Relaxed point defects in Zn3RuI8 (P63mc)

Each is one defect in a periodic cell, named by the atoms that it adds and removes. Nearby atoms may have rearranged, and its site needn't be the most stable one. Unless it was free, the lattice is the bulk crystal's, which may come from another functional.

Li in place of one Zn atom (I48LiRu6Zn17, charge -1), relaxed in r2SCAN+rVV10:
72
Lattice="0 0 13.2637 12.069 6.968 0 0 13.936 0" pbc="T T T"
Zn 12.029 9.38 0.004
Zn 2.017 12.778 0.005
Li 10.063 12.778 0.002
Zn 10.054 19.736 -0.001
I 2.102 3.436 1.526
I 8.054 7.041 1.519
I 0.053 7.072 1.548
I 1.952 10.404 1.523
I 6.111 10.399 1.512
I 4.04 14.011 1.503
I 5.972 17.368 1.502
I 10.141 17.374 1.511
I 9.987 10.353 1.553
I 4.059 6.965 1.688
I 0.027 13.919 1.697
I 8.018 13.957 1.714
I 4.029 16.254 4.943
I 0 9.301 4.956
I 8.044 9.29 4.956
I 1.931 5.763 5.096
I 6.109 5.762 5.098
I 9.979 5.769 5.104
I 4.018 9.384 5.099
I 12.067 9.38 5.109
I 2.081 12.732 5.112
I 5.95 12.727 5.096
I 10.134 12.73 5.103
I 8.044 16.355 5.1
Zn 2.012 1.167 6.628
Ru 0.001 4.647 6.625
Zn 4.021 4.635 6.615
Ru 8.045 4.651 6.621
Zn 2 8.135 6.623
Zn 6.043 8.14 6.621
Zn 10.054 8.136 6.633
Ru 4.02 11.615 6.623
Zn 8.042 11.607 6.627
Zn 6.028 15.102 6.621
Zn 10.064 15.103 6.626
Zn 12.061 18.578 6.633
I 1.941 3.53 8.14
I 6.109 3.532 8.143
I -0.001 6.88 8.147
I 8.042 6.883 8.147
I 5.95 10.497 8.144
I 4.023 13.849 8.146
I 9.972 17.471 8.145
I 2.085 10.497 8.15
I 10.134 10.503 8.152
I 4.021 6.968 8.312
I 12.063 6.972 8.33
I 8.04 13.94 8.313
I 0.016 4.626 11.554
I 8.027 4.656 11.586
I 4.002 11.618 11.59
I 4.006 4.562 11.747
I 1.933 8.182 11.734
I 6.102 8.171 11.729
I 9.976 8.167 11.746
I 8.006 11.496 11.698
I 5.95 15.148 11.72
I 10.135 15.194 11.695
I 12.066 18.505 11.742
I 2.072 1.209 11.752
Zn 1.9 5.786 13.248
Zn 6.117 12.767 13.243
Zn 6.038 5.796 13.259
Ru 0.013 9.305 13.259
Zn 4.025 9.291 13.261
Ru 8.038 9.271 13.26
Zn 8.088 16.177 13.254
Ru 4.024 16.255 13.256

Li in place of one Zn atom (I48LiRu6Zn17, charge +1), loosely relaxed in r2SCAN+rVV10:
72
Lattice="0 0 13.2637 12.069 6.968 0 0 13.936 0" pbc="T T T"
Ru 4.021 2.33 0.006
Zn 6.019 5.777 0.011
Zn 10.054 5.803 0.013
Ru 0.001 9.295 0.005
Zn 4.025 9.301 0.005
Ru 8.037 9.284 0.009
Zn 2.031 12.798 0.006
Zn 6.114 12.793 0.047
Li 10.053 12.775 0.026
Zn 8.077 16.191 0.037
I 2.093 3.443 1.535
I 8.059 7.056 1.542
I 1.929 10.383 1.547
I 6.113 10.401 1.544
I 4.042 14.036 1.534
I 5.943 17.356 1.55
I 10.145 17.381 1.546
I 0.087 7.1 1.566
I 9.967 10.308 1.582
I 4.086 6.966 1.657
I 0.054 13.911 1.661
I 8.049 13.96 1.717
I 0.012 9.302 4.975
I 8.058 9.292 4.978
I 4.036 16.256 4.966
I 0.012 2.402 5.115
I 1.935 5.758 5.107
I 6.117 5.772 5.106
I 9.977 5.762 5.127
I 4.034 9.375 5.103
I 2.094 12.743 5.119
I 5.946 12.726 5.112
I 10.148 12.735 5.115
I 8.061 16.356 5.103
Ru 0.007 4.636 6.635
Zn 4.032 4.63 6.631
Ru 8.035 4.641 6.636
Zn 2.006 8.134 6.638
Zn 6.045 8.136 6.642
Zn 10.059 8.138 6.649
Zn 0.007 11.61 6.645
Ru 4.019 11.602 6.633
Zn 8.047 11.605 6.637
Zn 2.022 15.101 6.644
Zn 6.034 15.111 6.634
Zn 10.069 15.103 6.638
I 1.941 3.527 8.16
I 6.119 3.537 8.183
I 0 6.869 8.157
I 8.046 6.872 8.163
I 2.1 10.5 8.179
I 5.949 10.498 8.163
I 10.148 10.509 8.177
I 4.029 13.837 8.156
I 9.974 17.471 8.154
I 4.01 6.959 8.316
I 8.031 13.923 8.314
I 12.054 20.893 8.331
I 7.994 4.659 11.641
I 3.969 11.627 11.634
I 12.046 11.603 11.591
I 2.098 1.228 11.734
I 3.999 4.555 11.738
I 1.933 8.184 11.732
I 6.118 8.19 11.724
I 9.972 8.167 11.748
I 7.97 11.486 11.715
I 5.952 15.145 11.746
I 10.144 15.23 11.698
I 12.051 18.493 11.742
Zn 1.907 5.783 13.231
Zn 12.036 9.379 13.254

Li in place of one Zn atom (I128LiRu16Zn47, atomic moments summing to 0.9 μB), relaxed in r2SCAN+rVV10:
192
Lattice="-12.069 -6.968 -13.2637 -12.069 -6.968 13.2637 -8.046 13.936 -13.2637" pbc="T T T"
I -20.107 6.941 -24.847
I -18.023 5.759 -21.425
Zn -18.109 1.164 -19.9
Ru -24.135 4.643 -19.898
Zn -20.114 4.638 -19.897
Ru -16.09 4.646 -19.898
Zn -18.096 8.13 -19.904
I -26.07 3.526 -18.377
I -22.2 3.523 -18.377
I -18.027 3.528 -18.378
I -16.09 6.881 -18.379
I -16.091 0.001 -18.195
I -20.113 6.966 -18.21
I -20.131 -2.328 -14.935
I -16.099 4.66 -14.935
I -16.148 -2.461 -14.839
I -30.094 1.205 -14.779
I -26.226 1.204 -14.787
I -22.053 1.204 -14.795
I -18.187 1.209 -14.811
I -13.993 1.273 -14.84
I -20.116 4.551 -14.798
I -12.07 4.56 -14.799
I -18.022 8.171 -14.783
I -14.155 8.174 -14.785
Ru -16.091 -4.655 -13.268
Zn -12.078 -4.566 -13.272
Zn -26.153 -1.167 -13.268
Zn -22.112 -1.165 -13.261
Li -14.082 -1.165 -13.266
Zn -18.041 -1.147 -13.268
Ru -28.156 2.317 -13.258
Zn -24.136 2.328 -13.267
Ru -20.115 2.318 -13.276
Zn -16.076 2.255 -13.267
Ru -12.066 2.316 -13.267
Zn -22.128 5.795 -13.271
Zn -18.094 5.788 -13.262
Zn -14.116 5.789 -13.27
Zn -10.036 5.818 -13.265
Ru -16.089 9.289 -13.262
Zn -12.066 9.295 -13.269
Zn -10.033 12.774 -13.269
I -20.108 0.08 -11.759
I -18.176 3.435 -11.76
I -9.979 10.403 -11.753
I -14.158 -3.606 -11.702
I -22.204 -3.536 -11.736
I -18.025 -3.534 -11.742
I -28.154 0.08 -11.74
I -12.001 0.121 -11.702
I -26.218 3.433 -11.737
I -22.045 3.436 -11.748
I -14.002 3.436 -11.738
I -10.122 3.437 -11.734
I -16.089 7.057 -11.737
I -14.151 10.399 -11.737
I -24.135 -0.007 -11.57
I -16.113 0.009 -11.573
I -20.109 6.967 -11.575
I -12.057 6.953 -11.587
I -24.141 -4.646 -8.306
I -16.101 -4.649 -8.303
I -8.045 -4.643 -8.31
I -20.115 2.322 -8.316
I -12.07 2.326 -8.303
I -8.045 9.29 -8.314
I -18.025 -8.176 -8.153
I -14.158 -8.175 -8.16
I -28.16 -4.558 -8.153
I -20.118 -4.557 -8.155
I -12.071 -4.554 -8.161
I -26.23 -1.207 -8.161
I -22.047 -1.209 -8.157
I -18.182 -1.209 -8.157
I -14.002 -1.209 -8.158
I -10.133 -1.207 -8.155
I -24.137 2.413 -8.157
I -16.091 2.412 -8.155
I -8.049 2.412 -8.162
I -18.021 5.759 -8.159
I -14.158 5.759 -8.158
I -9.977 5.759 -8.159
I -6.109 5.758 -8.157
I -12.067 9.38 -8.16
Zn -20.115 -9.301 -6.627
Zn -26.143 -5.806 -6.629
Zn -22.135 -5.803 -6.635
Zn -18.099 -5.804 -6.63
Zn -14.088 -5.801 -6.64
Zn -24.139 -2.328 -6.632
Ru -20.115 -2.323 -6.633
Zn -16.092 -2.327 -6.63
Ru -12.067 -2.324 -6.635
Zn -8.046 -2.33 -6.63
Zn -26.158 1.167 -6.641
Zn -22.117 1.163 -6.641
Zn -18.112 1.167 -6.643
Zn -14.077 1.162 -6.635
Zn -10.066 1.166 -6.639
Zn -6.026 1.163 -6.641
Ru -24.136 4.644 -6.634
Zn -20.115 4.639 -6.635
Ru -16.089 4.644 -6.634
Zn -12.069 4.637 -6.628
Ru -8.044 4.642 -6.636
Zn -18.093 8.131 -6.641
Zn -14.089 8.135 -6.64
Zn -10.049 8.13 -6.638
I -24.136 -7.061 -5.113
I -16.09 -7.058 -5.112
I -26.226 -3.435 -5.114
I -22.052 -3.441 -5.112
I -18.183 -3.438 -5.108
I -14.002 -3.441 -5.114
I -10.134 -3.445 -5.112
I -5.957 -3.441 -5.113
I -20.114 -0.087 -5.116
I -12.07 -0.089 -5.115
I -22.203 3.524 -5.112
I -18.029 3.527 -5.117
I -14.157 3.527 -5.108
I -9.98 3.526 -5.113
I -6.113 3.524 -5.118
I -16.089 6.879 -5.114
I -8.044 6.878 -5.117
I -20.114 -6.969 -4.936
I -24.137 0.001 -4.939
I -16.092 0.002 -4.938
I -8.045 0.001 -4.939
I -20.112 6.966 -4.946
I -12.067 6.966 -4.943
I -24.12 -9.303 -1.681
I -16.092 -9.29 -1.675
I -20.129 -2.325 -1.666
I -12.07 -2.324 -1.684
I -4.03 -2.314 -1.667
I -16.094 4.642 -1.681
I -20.115 -9.385 -1.511
I -22.198 -5.767 -1.532
I -18.016 -5.761 -1.536
I -14.156 -5.766 -1.527
I -16.093 -2.419 -1.53
I -8.044 -2.424 -1.531
I -22.046 1.204 -1.534
I -18.181 1.2 -1.533
I -13.998 1.2 -1.525
I -10.137 1.199 -1.524
I -5.962 1.198 -1.538
I -2.086 1.203 -1.534
I -20.112 4.543 -1.539
I -12.07 4.551 -1.52
Zn -22.201 -8.166 -0.009
Zn -18.104 -8.139 0.003
Zn -20.101 -4.672 0.003
Ru -16.088 -4.648 -0.006
Zn -12.068 -4.644 -0.005
Zn -18.102 -1.169 -0.007
Zn -14.073 -1.169 0.001
Zn -10.067 -1.174 -0.011
Zn -6.041 -1.19 0
Ru -20.113 2.315 -0.009
Zn -16.09 2.332 -0.011
Ru -12.068 2.318 0.001
Zn -8.055 2.353 -0.011
Zn -18.098 5.813 -0.005
I -22.04 -10.506 1.538
I -16.083 -6.884 1.514
I -18.023 -3.531 1.516
I -14.153 -3.53 1.517
I -9.98 -3.53 1.521
I -20.109 0.085 1.521
I -12.059 0.081 1.519
I -4.02 0.074 1.527
I -18.176 3.432 1.508
I -14.004 3.435 1.522
I -20.087 -6.967 1.686
I -16.089 -0.009 1.688
I -8.028 -0.004 1.675
I -16.091 -4.645 4.95
I -8.043 -4.643 4.949
I -18.024 -8.176 5.108
I -14.159 -8.176 5.105
I -12.068 -4.555 5.1
I -14.001 -1.208 5.11
I -10.131 -1.206 5.106
Zn -14.087 -5.799 6.622
Zn -16.088 -2.331 6.638
Ru -12.064 -2.326 6.628
I -16.092 -7.055 8.147
I -10.128 -3.448 8.146
I -13.997 -3.442 8.151
